Relaxed surfaces of Pt3Sn2 (P63/mmc)

Miller indices refer to the conventional cell with roughly a = 5.7 Å, c = 13.9 Å. A slab's termination, or an adsorbate's site, needn't be the most stable one. Unless it was free, the lattice is the bulk crystal's, which may come from another functional.

A (10-11) slab (36 Pt and 24 Sn atoms), relaxed in r2SCAN with the first 20 atoms held:
60
Lattice="5.5961 0 0 2.7981 15.1214 0 0 0 27.3915" pbc="T T F"
Pt 5.596 2.874 11.731
Sn 2.798 3.288 11.859
Sn 5.596 0.285 12.548
Pt 2.798 10.183 12.474
Sn 5.596 10.59 12.624
Pt 4.187 13.075 12.606
Pt 7.005 13.075 12.606
Sn 2.798 7.587 13.313
Pt 1.389 5.252 13.382
Pt 4.207 5.252 13.382
Pt 1.389 2.103 14.01
Pt 4.207 2.103 14.01
Sn 5.596 14.889 14.078
Sn 5.596 7.07 14.843
Pt 4.207 9.401 14.786
Pt 6.985 9.401 14.786
Sn 2.798 11.886 14.768
Pt 5.596 12.293 14.918
Sn 2.798 4.067 15.533
Pt 5.596 4.481 15.661
Sn 5.597 5.142 7.323
Pt 2.799 4.862 7.559
Sn 2.799 2.052 7.654
Sn 2.801 12.428 7.863
Pt 5.599 12.088 8.037
Pt 4.277 14.812 8.142
Pt 6.915 14.809 8.141
Sn 5.598 9.363 8.371
Pt 1.422 7.043 8.718
Pt 4.177 7.044 8.719
Sn 5.595 1.41 9.413
Pt 1.406 3.692 9.508
Pt 4.19 3.694 9.508
Sn 2.799 8.767 10.13
Pt 4.187 11.06 10.235
Pt 7.009 11.062 10.235
Sn 5.595 13.594 10.233
Pt 2.798 13.837 10.372
Sn 5.597 5.837 10.818
Pt 2.799 6.09 11.088
Pt 2.797 1.265 16.304
Sn 5.595 1.518 16.573
Pt 5.597 8.639 17.02
Sn 2.799 8.882 17.159
Pt 4.208 11.416 17.157
Pt 6.981 11.414 17.157
Sn 5.596 13.709 17.262
Pt 1.406 3.661 17.883
Pt 4.19 3.663 17.884
Sn 5.598 5.945 17.978
Pt 1.42 0.311 18.673
Pt 4.174 0.312 18.673
Sn 2.796 13.113 19.021
Pt 4.117 7.665 19.25
Pt 1.48 7.667 19.25
Pt 2.795 10.388 19.355
Sn 5.594 10.048 19.529
Sn 2.798 5.303 19.738
Pt 2.798 2.493 19.833
Sn 5.596 2.213 20.069

A (10-12) slab (36 Pt and 24 Sn atoms), relaxed in r2SCAN with the first 24 atoms held:
60
Lattice="5.5961 0 0 0 17.295 0 0 0 26.0906" pbc="T T F"
Pt 1.389 16.193 10.923
Pt 4.207 16.193 10.923
Pt 1.389 2.101 11.154
Pt 4.207 2.101 11.154
Pt 2.798 7.096 11.587
Sn 2.798 4.37 11.707
Sn 0 7.448 11.84
Pt 1.409 9.849 12.482
Pt 4.187 9.849 12.482
Sn 2.798 0.387 12.913
Pt 2.798 14.825 12.944
Sn 0 3.465 13.045
Sn 2.798 12.112 13.045
Pt 0 0.752 13.146
Sn 0 15.19 13.178
Pt 1.389 5.728 13.609
Pt 4.207 5.728 13.609
Sn 2.798 8.129 14.251
Sn 0 11.207 14.383
Pt 0 8.481 14.503
Pt 1.409 13.477 14.937
Pt 4.187 13.477 14.937
Pt 1.409 16.679 15.168
Pt 4.187 16.679 15.168
Pt 1.36 5.082 7.547
Pt 4.237 5.082 7.547
Sn 0 7.441 7.52
Sn 2.798 10.507 7.718
Pt 0 10.155 7.822
Pt 1.334 12.72 8.559
Pt 4.262 12.72 8.559
Sn 0 15.071 8.61
Sn 0 3.023 8.663
Sn 2.798 6.505 9.044
Pt 0 0.419 9.12
Sn 2.798 0.614 9.053
Pt 2.798 3.435 9.166
Pt 1.406 8.66 9.71
Pt 4.19 8.66 9.71
Sn 0 11.106 10.341
Sn 2.798 14.029 10.283
Pt 2.798 11.211 10.549
Pt 0 4.366 15.542
Sn 2.798 4.471 15.75
Sn 0 1.548 15.808
Pt 1.392 6.917 16.38
Pt 4.204 6.917 16.38
Pt 0 12.143 16.924
Sn 0 9.072 17.046
Sn 0 14.963 17.037
Pt 2.798 15.159 16.971
Sn 2.798 12.555 17.428
Sn 2.798 0.506 17.481
Pt 1.464 2.857 17.532
Pt 4.132 2.857 17.532
Pt 2.798 5.422 18.269
Sn 0 5.07 18.373
Pt 1.438 10.496 18.544
Pt 4.158 10.496 18.544
Sn 2.798 8.136 18.571

A (0001) slab (12 Pt and 8 Sn atoms), relaxed in r2SCAN with the first 10 atoms held:
20
Lattice="5.5961 0 0 -2.7981 4.8464 0 0 0 28.6037" pbc="T T F"
Sn 2.798 1.615 11.679
Pt 0 1.604 12.112
Pt -1.409 4.044 12.112
Pt 1.409 4.044 12.112
Sn 0 0 14.302
Sn 0 3.231 14.302
Pt 0 1.604 16.492
Pt -1.409 4.044 16.492
Pt 1.409 4.044 16.492
Sn 2.798 1.615 16.925
Sn 2.798 1.615 7.326
Pt 1.357 0.783 9.422
Pt 4.239 0.783 9.422
Pt 2.798 3.28 9.422
Sn 0 3.231 9.576
Sn 0 3.231 19.057
Pt 1.404 0.81 19.234
Pt 4.192 0.81 19.234
Pt 2.798 3.226 19.234
Sn 0 0 21.349

A (10-10) slab (36 Pt and 24 Sn atoms), relaxed in r2SCAN with the first 20 atoms held:
60
Lattice="5.5961 0 0 0 14.3237 0 0 0 27.2037" pbc="T T F"
Sn 2.798 0.958 11.986
Pt 0 1.391 11.998
Pt 0 5.771 11.998
Sn 2.798 6.204 11.986
Sn 2.798 10.743 11.986
Pt 1.389 8.553 12.8
Pt 4.207 8.553 12.8
Pt 1.389 12.933 12.8
Pt 4.207 12.933 12.8
Sn 0 3.581 13.602
Sn 0 10.743 13.602
Pt 1.389 1.391 14.404
Pt 4.207 1.391 14.404
Pt 1.389 5.771 14.404
Pt 4.207 5.771 14.404
Sn 2.798 3.581 15.217
Sn 2.798 8.12 15.217
Pt 0 8.553 15.206
Pt 0 12.933 15.206
Sn 2.798 13.366 15.217
Sn 0 10.743 7
Sn 0 0.79 7.057
Sn 0 6.371 7.057
Pt 2.798 1.014 7.35
Pt 2.798 6.148 7.35
Pt 1.408 8.57 7.953
Pt 4.188 8.57 7.953
Pt 1.408 12.916 7.953
Pt 4.188 12.916 7.953
Sn 2.798 3.581 8.143
Sn 2.798 10.743 8.604
Pt 1.417 1.464 9.6
Pt 4.179 1.464 9.6
Pt 1.417 5.698 9.6
Pt 4.179 5.698 9.6
Sn 0 3.581 10.332
Sn 0 8.131 10.283
Sn 0 13.355 10.283
Pt 2.798 8.585 10.387
Pt 2.798 12.9 10.387
Pt 2.798 1.423 16.817
Pt 2.798 5.738 16.817
Sn 0 0.969 16.921
Sn 0 6.193 16.921
Sn 0 10.743 16.872
Pt 1.417 8.626 17.604
Pt 4.179 8.626 17.604
Pt 1.417 12.859 17.604
Pt 4.179 12.859 17.604
Sn 2.798 3.581 18.6
Sn 2.798 10.743 19.061
Pt 1.408 1.408 19.251
Pt 4.188 1.408 19.251
Pt 1.408 5.754 19.251
Pt 4.188 5.754 19.251
Pt 2.798 8.176 19.854
Pt 2.798 13.31 19.854
Sn 0 7.952 20.146
Sn 0 13.533 20.146
Sn 0 3.581 20.204

A (20-23) slab (60 Pt and 40 Sn atoms), relaxed in r2SCAN with the first 40 atoms held:
100
Lattice="5.5961 0 0 2.7981 32.1257 0 0 0 25.6437" pbc="T T F"
Sn 5.596 22.352 11.201
Pt 2.798 8.613 11.462
Sn 2.798 19.282 11.455
Pt 4.207 24.668 11.477
Pt 6.985 24.668 11.477
Pt 5.596 19.674 11.64
Sn 5.596 30.201 11.561
Pt 1.389 3.603 11.656
Pt 4.207 3.603 11.656
Sn 5.596 8.994 11.668
Pt 1.389 0.396 11.827
Pt 4.207 0.396 11.827
Pt 2.798 16.451 11.843
Sn 2.798 27.131 11.815
Sn 2.798 5.924 11.921
Pt 1.409 11.457 12.006
Pt 4.187 11.457 12.006
Sn 5.596 16.843 12.028
Pt 5.596 27.512 12.021
Sn 2.798 13.773 12.282
Sn 5.596 5.193 13.362
Sn 2.798 2.123 13.615
Pt 1.389 7.509 13.638
Pt 4.207 7.509 13.638
Pt 5.596 23.58 13.623
Sn 5.596 13.042 13.722
Pt 5.596 2.514 13.801
Pt 4.187 18.569 13.817
Pt 7.005 18.569 13.817
Sn 2.798 23.961 13.829
Sn 2.798 9.971 13.976
Pt 1.409 15.363 13.988
Pt 4.187 15.363 13.988
Pt 5.596 31.418 14.003
Sn 5.596 20.89 14.082
Pt 5.596 10.352 14.182
Pt 4.207 26.423 14.166
Pt 6.985 26.423 14.166
Sn 2.798 31.809 14.189
Sn 5.596 28.739 14.442
Sn 2.798 11.574 7.182
Sn 5.596 8.468 7.395
Pt 5.596 11.205 7.354
Sn 5.596 16.257 7.575
Pt 1.356 6.118 7.728
Pt 4.24 6.118 7.728
Pt 1.323 13.861 7.772
Pt 4.273 13.861 7.772
Sn 2.798 19.274 7.75
Pt 5.596 18.987 7.924
Sn 2.798 7.741 9.001
Sn 5.596 4.197 9.08
Sn 2.798 15.358 9.302
Pt 1.406 9.954 9.415
Pt 4.19 9.954 9.415
Pt 2.798 25.978 9.428
Sn 5.596 26.346 9.392
Pt 2.798 4.669 9.516
Pt 4.201 20.884 9.505
Pt 6.991 20.884 9.505
Sn 2.798 23.221 9.517
Sn 5.596 12.454 9.731
Pt 4.218 17.567 9.73
Pt 6.975 17.567 9.73
Pt 5.596 1.661 9.846
Sn 2.798 1.851 9.759
Sn 2.798 31.056 9.811
Pt 2.798 12.581 9.914
Pt 4.123 28.701 9.965
Pt 7.069 28.701 9.965
Pt 5.596 6.384 15.73
Pt 4.123 22.39 15.678
Pt 7.069 22.39 15.678
Pt 2.798 17.305 15.798
Sn 2.798 20.035 15.833
Pt 1.42 1.399 15.913
Pt 4.177 1.399 15.913
Sn 2.798 6.512 15.913
Sn 5.596 17.115 15.885
Pt 5.596 14.296 16.127
Sn 2.798 27.871 16.127
Pt 4.201 30.207 16.139
Pt 6.991 30.207 16.139
Pt 1.392 9.012 16.229
Pt 4.204 9.012 16.229
Pt 2.798 25.113 16.216
Sn 5.596 3.608 16.341
Sn 5.596 24.746 16.251
Sn 5.596 11.225 16.643
Sn 2.798 14.768 16.564
Pt 5.596 32.104 17.719
Pt 1.475 5.104 17.871
Pt 4.121 5.104 17.871
Pt 1.442 12.848 17.916
Pt 4.155 12.848 17.916
Sn 2.798 31.817 17.894
Sn 2.798 2.708 18.069
Sn 2.798 10.498 18.249
Pt 2.798 7.761 18.29
Sn 5.596 7.391 18.461

A (20-21) slab (60 Pt and 40 Sn atoms), relaxed in r2SCAN with the first 40 atoms held:
100
Lattice="5.5961 0 0 2.7981 29.0544 0 0 0 27.4637" pbc="T T F"
Pt 2.798 11.676 11.497
Pt 4.187 26.2 11.515
Pt 7.005 26.2 11.515
Sn 5.596 12.101 11.581
Pt 5.596 4.341 11.919
Pt 4.187 18.871 11.901
Pt 7.005 18.871 11.901
Sn 2.798 23.907 11.94
Sn 2.798 4.77 11.979
Sn 5.596 16.576 12.338
Sn 2.798 9.245 12.736
Sn 5.596 1.914 13.135
Sn 5.596 21.051 13.095
Pt 1.389 6.95 13.173
Pt 4.207 6.95 13.173
Pt 2.798 21.48 13.156
Sn 2.798 13.72 13.493
Pt 5.596 14.145 13.577
Pt 4.187 28.675 13.56
Pt 7.005 28.675 13.56
Pt 1.389 11.269 13.904
Pt 4.207 11.269 13.904
Pt 2.798 25.799 13.887
Sn 5.596 26.224 13.97
Pt 1.389 3.94 14.291
Pt 4.207 3.94 14.291
Sn 5.596 8.975 14.329
Pt 5.596 18.464 14.308
Sn 2.798 18.893 14.369
Sn 2.798 1.644 14.727
Sn 2.798 23.368 15.126
Sn 2.798 6.12 15.484
Pt 5.596 6.549 15.545
Sn 5.596 16.037 15.524
Pt 4.207 21.073 15.562
Pt 6.985 21.073 15.562
Pt 1.389 13.744 15.949
Pt 4.207 13.744 15.949
Sn 2.798 27.843 15.883
Pt 5.596 28.268 15.966
Sn 5.596 5.769 7.153
Pt 2.798 5.491 7.421
Sn 5.596 10.102 7.836
Sn 2.798 2.801 8.027
Pt 1.408 7.797 8.398
Pt 4.188 7.797 8.398
Sn 5.596 14.418 8.638
Pt 1.477 0.571 8.896
Pt 4.119 0.571 8.896
Pt 2.798 14.608 8.949
Sn 2.798 27.218 9.017
Pt 1.397 12.093 9.159
Pt 4.199 12.093 9.159
Pt 5.596 26.898 9.22
Sn 2.798 9.837 9.39
Pt 1.407 4.755 9.573
Pt 4.189 4.755 9.573
Sn 5.596 19.949 9.563
Pt 2.798 19.722 9.779
Sn 5.596 2.488 9.877
Sn 5.596 24.239 10.082
Sn 2.798 17.016 10.193
Sn 5.596 7.018 10.647
Pt 2.798 7.421 10.801
Pt 4.198 21.996 10.779
Pt 6.994 21.996 10.779
Pt 1.415 14.631 11.23
Pt 4.181 14.631 11.23
Sn 5.596 28.743 11.152
Pt 2.798 29.026 11.23
Pt 5.596 10.918 16.233
Pt 4.213 25.313 16.233
Pt 6.979 25.313 16.233
Sn 2.798 11.2 16.312
Pt 2.798 3.468 16.662
Pt 4.196 17.948 16.685
Pt 6.996 17.948 16.685
Sn 5.596 3.871 16.817
Sn 5.596 22.928 17.271
Sn 2.798 15.705 17.382
Sn 5.596 8.401 17.586
Pt 5.596 20.221 17.685
Pt 1.407 6.134 17.891
Pt 4.189 6.134 17.891
Sn 2.798 19.995 17.901
Sn 2.798 1.052 18.074
Pt 2.798 13.046 18.243
Pt 4.195 27.851 18.305
Pt 6.998 27.851 18.305
Sn 5.596 12.726 18.446
Pt 5.596 25.336 18.514
Pt 1.477 10.319 18.568
Pt 4.119 10.319 18.568
Sn 2.798 25.526 18.825
Pt 1.408 3.093 19.065
Pt 4.188 3.093 19.065
Sn 2.798 8.089 19.437
Sn 5.596 0.788 19.628
Pt 2.798 5.398 20.043
Sn 5.596 5.121 20.311

A (20-21) slab (60 Pt and 40 Sn atoms), relaxed in r2SCAN with the first 40 atoms held:
100
Lattice="5.5961 0 0 2.7981 29.0544 0 0 0 27.4209" pbc="T T F"
Sn 5.596 10.053 11.52
Sn 2.798 2.722 11.919
Sn 2.798 21.859 11.879
Pt 5.596 22.288 11.94
Pt 1.409 7.758 11.957
Pt 4.187 7.758 11.957
Pt 1.409 0.429 12.344
Pt 4.187 0.429 12.344
Sn 5.596 14.528 12.277
Pt 2.798 14.954 12.361
Pt 1.409 12.077 12.688
Pt 4.187 12.077 12.688
Pt 5.596 26.607 12.671
Sn 2.798 27.032 12.754
Pt 1.409 4.748 13.074
Pt 4.187 4.748 13.074
Sn 2.798 9.784 13.113
Pt 2.798 19.272 13.092
Sn 5.596 19.701 13.152
Sn 5.596 2.453 13.511
Sn 5.596 24.176 13.91
Sn 5.596 6.928 14.268
Pt 2.798 7.357 14.329
Sn 2.798 16.845 14.308
Pt 4.187 21.881 14.346
Pt 7.005 21.881 14.346
Pt 1.409 14.552 14.733
Pt 4.187 14.552 14.733
Sn 5.596 28.651 14.667
Pt 5.596 0.022 14.75
Pt 2.798 11.676 15.06
Sn 5.596 12.101 15.144
Pt 4.187 26.2 15.077
Pt 7.005 26.2 15.077
Pt 5.596 4.341 15.481
Sn 2.798 4.77 15.542
Pt 4.187 18.871 15.464
Pt 7.005 18.871 15.464
Sn 2.798 23.907 15.502
Sn 5.596 16.576 15.901
Sn 5.596 3.539 7.042
Pt 1.335 1.276 7.683
Pt 4.261 1.276 7.683
Sn 5.596 27.928 7.854
Pt 2.798 27.641 7.996
Pt 1.335 5.464 8.389
Pt 4.261 5.464 8.389
Sn 2.798 20.714 8.351
Sn 2.798 3.273 8.625
Pt 5.596 20.458 8.622
Sn 2.798 25.001 8.799
Sn 5.596 17.711 9.177
Sn 2.798 7.683 9.325
Pt 5.596 7.893 9.584
Pt 4.204 22.765 9.553
Pt 6.988 22.765 9.553
Sn 5.596 0.465 9.931
Pt 2.798 0.818 10.028
Pt 4.277 15.466 10.028
Pt 6.915 15.466 10.028
Sn 2.798 13.055 10.179
Pt 4.21 27.008 10.313
Pt 6.982 27.008 10.313
Pt 5.596 12.707 10.361
Sn 5.596 24.74 10.606
Pt 4.208 19.638 10.74
Pt 6.985 19.638 10.74
Pt 2.798 5.166 10.759
Sn 5.596 5.482 10.784
Sn 2.798 17.386 11.03
Sn 2.798 9.243 16.391
Sn 5.596 21.147 16.637
Pt 1.389 6.991 16.681
Pt 4.208 6.991 16.681
Pt 2.798 21.464 16.662
Sn 5.596 1.889 16.815
Pt 5.596 13.922 17.06
Pt 4.184 28.676 17.108
Pt 7.008 28.676 17.108
Sn 2.798 13.574 17.242
Pt 1.319 11.163 17.393
Pt 4.277 11.163 17.393
Pt 2.798 25.811 17.393
Sn 5.596 26.165 17.49
Pt 5.596 18.737 17.837
Pt 1.392 3.864 17.868
Pt 4.204 3.864 17.868
Sn 2.798 18.946 18.096
Sn 5.596 8.918 18.244
Sn 2.798 1.628 18.622
Pt 5.596 6.171 18.799
Sn 2.798 23.357 18.796
Pt 4.261 21.165 19.032
Pt 6.931 21.165 19.032
Sn 2.798 5.915 19.07
Pt 5.596 28.043 19.425
Sn 2.798 27.756 19.566
Pt 4.261 25.353 19.738
Pt 6.931 25.353 19.738
Sn 5.596 23.09 20.379

A (11-23) slab (60 Pt and 40 Sn atoms), relaxed in r2SCAN with the first 40 atoms held:
100
Lattice="9.6928 0 0 4.8464 16.6021 0 0 0 27.3579" pbc="T T F"
Sn 11.308 14.599 11.749
Pt 6.45 3.564 11.769
Pt 5.648 11.87 11.76
Pt 10.495 11.86 11.777
Sn 6.462 9.268 11.868
Sn 9.693 9.268 11.868
Sn 1.615 3.938 11.988
Pt 5.648 6.667 11.977
Pt 10.495 6.677 11.959
Pt 6.45 14.973 11.968
Pt 4.044 2.862 12.967
Pt 8.891 2.852 12.984
Sn 8.077 5.59 12.956
Pt 8.089 11.158 12.976
Sn 3.231 0.26 13.075
Sn 9.693 0.26 13.075
Pt 3.243 5.964 13.175
Sn 12.924 11.532 13.195
Pt 8.891 14.26 13.184
Pt 13.737 14.27 13.166
Pt 1.604 2.149 14.183
Pt 5.648 10.445 14.191
Pt 10.495 10.456 14.174
Sn 6.462 13.184 14.163
Sn 4.846 7.854 14.282
Sn 11.308 7.854 14.282
Sn 6.462 2.523 14.402
Pt 5.648 5.262 14.373
Pt 10.495 5.252 14.391
Pt 11.297 13.558 14.382
Pt 4.044 1.437 15.398
Pt 8.891 1.447 15.381
Sn 3.231 4.176 15.37
Pt 3.243 9.743 15.39
Sn 9.693 15.447 15.49
Sn 12.924 15.447 15.49
Pt 8.089 4.55 15.589
Sn 8.077 10.117 15.609
Pt 4.044 12.845 15.598
Pt 8.891 12.856 15.581
Sn 11.31 6.948 7.426
Pt 1.6 1.578 7.679
Sn 9.465 3.351 8.011
Sn 3.444 3.393 8.084
Pt 3.951 6.071 8.435
Sn 12.849 14.501 8.373
Pt 8.947 0.631 8.48
Pt 3.954 0.716 8.543
Pt 9.05 5.967 8.565
Pt 3.148 8.926 8.671
Sn 6.513 15.869 9.078
Sn 4.981 10.868 9.173
Sn 6.475 5.698 9.278
Sn 11.138 10.864 9.256
Pt 1.653 4.901 9.499
Pt 10.232 8.34 9.47
Pt 5.484 13.489 9.548
Pt 10.548 13.46 9.453
Pt 5.561 8.288 9.607
Pt 11.247 16.411 9.649
Sn 8.042 12.956 10.549
Pt 8.89 4.2 10.574
Pt 4.165 4.343 10.59
Pt 12.924 12.445 10.641
Sn 4.846 1.729 10.675
Sn 8.047 1.682 10.658
Sn 3.157 7.211 10.709
Pt 8.869 15.621 10.726
Pt 8.057 7.45 10.77
Pt 13.752 15.683 10.805
Pt 6.482 0.663 16.588
Sn 1.69 0.903 16.649
Pt 5.634 9.033 16.553
Pt 10.516 9.095 16.632
Sn 6.492 6.432 16.7
Sn 9.693 6.385 16.683
Pt 6.462 12.27 16.717
Pt 10.375 3.771 16.768
Pt 5.649 3.914 16.784
Sn 11.344 11.76 16.809
Pt 8.139 8.304 17.709
Pt 4.209 11.227 17.81
Pt 13.824 16.428 17.751
Pt 3.193 3.212 17.858
Pt 8.837 11.255 17.904
Pt 9.154 16.376 17.888
Sn 8.065 2.416 18.079
Sn 8.247 13.852 18.102
Sn 4.711 13.848 18.185
Sn 3.18 8.847 18.28
Pt 6.545 15.79 18.687
Pt 5.49 2.147 18.793
Pt 10.585 7.398 18.815
Pt 0.895 2.043 18.923
Pt 5.593 7.482 18.878
Sn 6.536 10.215 18.985
Sn 1.402 4.721 19.273
Sn 5.074 4.763 19.347
Pt 3.247 6.536 19.679
Sn 3.229 1.166 19.931

A (11-22) slab (48 Pt and 32 Sn atoms), relaxed in r2SCAN with the first 40 atoms held:
80
Lattice="9.6928 0 0 0 15.3781 0 0 0 25.4019" pbc="T T F"
Sn 3.231 5.526 10.443
Sn 1.615 13.215 10.443
Pt 8.089 5.93 10.601
Pt 6.45 13.619 10.601
Pt 4.044 2.826 10.901
Pt 8.891 2.833 10.882
Pt 0.802 10.515 10.901
Pt 5.648 10.522 10.882
Sn 4.846 0.281 11.398
Sn 8.077 0.281 11.398
Sn 0 7.97 11.398
Sn 6.462 7.97 11.398
Pt 0.802 5.424 11.895
Pt 5.648 5.417 11.913
Pt 4.044 13.113 11.895
Pt 8.891 13.106 11.913
Pt 6.45 2.321 12.195
Pt 8.089 10.01 12.195
Sn 1.615 2.724 12.352
Sn 3.231 10.413 12.352
Sn 8.077 4.508 13.049
Sn 6.462 12.197 13.049
Pt 3.243 4.912 13.207
Pt 1.604 12.601 13.207
Pt 4.044 1.815 13.489
Pt 8.891 1.808 13.507
Pt 0.802 9.504 13.489
Pt 5.648 9.497 13.507
Sn 1.615 6.952 14.004
Sn 4.846 6.952 14.004
Sn 0 14.641 14.004
Sn 3.231 14.641 14.004
Pt 0.802 4.399 14.52
Pt 5.648 4.406 14.501
Pt 4.044 12.088 14.52
Pt 8.891 12.095 14.501
Pt 1.604 1.302 14.801
Pt 3.243 8.991 14.801
Sn 6.462 1.706 14.959
Sn 8.077 9.395 14.959
Sn 1.707 4.928 7.363
Sn 3.139 12.617 7.363
Pt 3.172 7.119 8.307
Pt 1.674 14.808 8.307
Pt 4.03 4.035 8.397
Pt 0.817 11.724 8.397
Sn 9.543 1.42 8.542
Sn 4.996 9.109 8.542
Sn 3.454 1.396 8.561
Pt 9.1 4.144 8.562
Sn 1.393 9.085 8.561
Pt 5.439 11.833 8.562
Pt 0.632 6.582 9.239
Pt 4.215 14.271 9.239
Pt 5.583 6.603 9.327
Pt 8.956 14.292 9.327
Sn 6.523 3.97 9.415
Sn 8.016 11.659 9.415
Pt 1.648 3.167 9.668
Pt 3.199 10.856 9.668
Pt 8.045 4.065 15.734
Pt 6.494 11.754 15.734
Sn 3.17 3.263 15.986
Sn 1.677 10.952 15.986
Pt 4.109 0.629 16.075
Pt 0.737 8.318 16.075
Pt 9.061 0.651 16.163
Pt 5.478 8.34 16.163
Pt 0.593 3.088 16.84
Sn 6.239 5.836 16.841
Pt 4.253 10.777 16.84
Sn 8.3 13.525 16.841
Sn 0.149 5.812 16.86
Sn 4.697 13.501 16.86
Pt 5.663 3.197 17.005
Pt 8.876 10.886 17.005
Pt 6.521 0.113 17.095
Pt 8.018 7.802 17.095
Sn 7.985 2.304 18.039
Sn 6.554 9.993 18.039

A (10-13) slab (48 Pt and 32 Sn atoms), relaxed in r2SCAN with the first 39 atoms held:
80
Lattice="5.5961 0 0 2.7981 20.4097 0 0 0 29.441" pbc="T T F"
Pt 5.596 15.245 11.398
Sn 2.798 1.785 11.53
Pt 2.798 8.719 11.679
Sn 2.798 15.557 11.698
Pt 2.798 4.481 11.949
Sn 5.596 18.052 11.929
Sn 2.798 11.415 12.097
Pt 2.798 18.365 12.23
Sn 5.596 4.777 12.265
Sn 5.596 0.635 12.664
Pt 4.207 13.531 13.086
Pt 6.985 13.531 13.086
Pt 1.409 7.005 13.367
Pt 4.187 7.005 13.367
Pt 1.389 2.743 13.661
Pt 4.207 2.743 13.661
Pt 4.207 16.626 13.942
Pt 6.985 16.626 13.942
Sn 2.798 9.113 14.365
Sn 2.798 4.971 14.764
Pt 2.798 11.793 14.799
Sn 2.798 18.743 14.932
Pt 5.596 5.266 15.08
Sn 5.596 12.105 15.1
Pt 5.596 1.029 15.35
Sn 2.798 14.6 15.33
Sn 5.596 7.962 15.498
Pt 5.596 14.912 15.631
Sn 2.798 1.325 15.667
Sn 5.596 17.592 16.065
Pt 1.409 10.079 16.488
Pt 4.187 10.079 16.488
Pt 1.389 3.553 16.769
Pt 4.207 3.553 16.769
Pt 4.207 19.7 17.063
Pt 6.985 19.7 17.063
Pt 4.187 13.174 17.344
Pt 7.005 13.174 17.344
Sn 5.596 5.661 17.766
Pt 1.358 3.296 7.531
Pt 4.237 3.297 7.53
Sn 5.596 5.598 7.993
Sn 5.595 1.083 8.284
Sn 5.596 18.746 8.278
Pt 2.798 18.867 8.488
Pt 2.797 1.384 8.841
Pt 5.595 8.187 8.828
Sn 2.797 8.524 8.779
Sn 2.798 4.314 9.333
Pt 4.194 17.008 9.871
Pt 6.998 17.009 9.872
Pt 4.262 10.52 10.081
Pt 6.93 10.52 10.081
Pt 1.41 6.335 10.372
Pt 4.185 6.335 10.372
Pt 4.178 20.177 10.574
Pt 7.014 20.178 10.574
Sn 5.596 12.742 10.684
Sn 5.596 8.563 11.495
Sn 5.596 1.538 18.243
Pt 5.597 8.456 18.207
Sn 5.596 15.164 18.379
Pt 2.798 1.795 18.465
Pt 5.597 17.962 18.676
Sn 2.799 8.748 18.804
Pt 2.799 11.371 18.834
Sn 5.596 11.155 18.866
Sn 2.799 18.07 18.886
Sn 2.798 4.337 19.316
Pt 1.422 6.586 19.636
Pt 4.176 6.586 19.637
Sn 2.797 13.828 19.874
Pt 4.227 20.345 20.02
Pt 6.965 20.343 20.021
Pt 4.144 16.098 20.334
Pt 7.047 16.098 20.335
Sn 2.799 1.935 21.377
Pt 2.798 18.395 21.511
Sn 5.596 18.182 21.552
Sn 5.596 0.558 22.301

A (11-24) slab (60 Pt and 40 Sn atoms), relaxed in r2SCAN with the first 36 atoms held:
100
Lattice="9.6928 0 0 0 18.1779 0 0 0 25.7961" pbc="T T F"
Pt 4.044 3.68 10.947
Pt 8.891 3.692 10.931
Pt 0.802 12.781 10.931
Pt 5.648 12.769 10.947
Sn 3.231 6.398 11.283
Sn 6.462 15.487 11.283
Pt 8.089 6.739 11.55
Pt 1.604 15.828 11.55
Pt 6.45 2.825 12.042
Pt 3.243 11.913 12.042
Sn 1.615 3.166 12.308
Sn 8.077 12.255 12.308
Pt 0.802 5.884 12.644
Pt 8.891 14.973 12.644
Pt 5.648 5.872 12.66
Pt 4.044 14.961 12.66
Sn 0 8.465 12.898
Sn 6.462 8.465 12.898
Sn 0 17.554 12.898
Sn 3.231 17.554 12.898
Pt 4.044 1.969 13.136
Pt 5.648 11.058 13.136
Pt 8.891 1.957 13.152
Pt 0.802 11.046 13.152
Sn 8.077 4.675 13.488
Sn 1.615 13.764 13.488
Pt 3.243 5.017 13.754
Pt 6.45 14.105 13.754
Pt 1.604 1.102 14.246
Pt 8.089 10.191 14.246
Sn 6.462 1.443 14.513
Sn 3.231 10.532 14.513
Pt 5.648 4.161 14.849
Pt 4.044 13.25 14.849
Pt 0.802 4.149 14.865
Pt 8.891 13.238 14.865
Pt 1.571 1.335 7.7
Pt 8.122 10.424 7.7
Sn 1.684 6.726 7.935
Sn 8.008 15.814 7.935
Sn 9.424 3.087 8.185
Sn 0.269 12.176 8.185
Sn 3.403 3.068 8.309
Sn 6.29 12.157 8.309
Pt 8.874 0.391 8.365
Pt 0.818 9.48 8.365
Pt 3.97 0.418 8.458
Pt 5.723 9.507 8.458
Sn 8.037 8.025 8.846
Sn 1.656 17.114 8.846
Pt 4.011 5.594 8.874
Pt 5.682 14.683 8.874
Pt 9.027 5.596 8.962
Pt 0.666 14.685 8.962
Pt 3.274 8.478 9.462
Pt 6.419 17.567 9.462
Pt 1.612 4.435 9.887
Sn 6.494 4.933 9.871
Pt 8.08 13.524 9.887
Sn 3.199 14.022 9.871
Pt 5.675 7.554 10.409
Pt 4.018 16.643 10.409
Pt 0.751 7.623 10.475
Pt 8.942 16.711 10.475
Sn 4.852 1.122 10.727
Sn 8.083 1.138 10.692
Sn 1.609 10.226 10.692
Sn 4.841 10.211 10.727
Sn 1.609 6.704 15.104
Sn 4.841 6.719 15.069
Sn 4.852 15.808 15.069
Sn 8.083 15.792 15.104
Pt 8.942 0.219 15.321
Pt 0.751 9.307 15.321
Pt 4.018 0.287 15.387
Pt 5.675 9.376 15.387
Sn 3.199 2.908 15.925
Pt 8.08 3.406 15.909
Sn 6.494 11.997 15.925
Pt 1.612 12.495 15.909
Pt 3.274 8.452 16.334
Pt 6.419 17.541 16.334
Pt 0.666 2.245 16.834
Pt 9.027 11.334 16.834
Pt 5.682 2.247 16.922
Sn 8.037 8.905 16.95
Pt 4.011 11.336 16.922
Sn 1.656 17.994 16.95
Pt 5.723 7.423 17.338
Pt 3.97 16.512 17.338
Pt 0.818 7.45 17.431
Pt 8.874 16.539 17.431
Sn 6.29 4.773 17.488
Sn 3.403 13.862 17.488
Sn 0.269 4.754 17.611
Sn 9.424 13.843 17.611
Sn 8.008 1.116 17.861
Sn 1.684 10.204 17.861
Pt 8.122 6.506 18.096
Pt 1.571 15.595 18.096
